Relaxed crystal structures

HgTa2O6 (R32), relaxed in r2SCAN:
{"group": "R32", "cell": {"a": 5.435, "c": 13.82}, "sites": [["Hg", "3a", 0, 0, 0], ["Ta", "6c", 0, 0, 0.2475], ["O", "9d", 0.588, 0, 0], ["O", "9e", 0.4425, 0, 0.5]]}

PbTa2O6 (R3m), relaxed in r2SCAN:
{"group": "R3m", "cell": {"a": 5.609, "c": 13.791}, "sites": [["Pb", "3a", 0, 0, 0], ["Ta", "3a", 0, 0, 0.2413], ["Ta", "3a", 0, 0, 0.7402], ["O", "9b", 0.1676, 0.8324, 0.3146], ["O", "9b", 0.1701, 0.8299, 0.8118]]}

HgTa2O6 (Fm-3m), relaxed in r2SCAN:
{"group": "Fm-3m", "cell": {"a": 7.876}, "sites": [["Hg", "4a", 0, 0, 0], ["Ta", "8c", 0.25, 0.25, 0.25], ["O", "24d", 0, 0.25, 0.25]]}
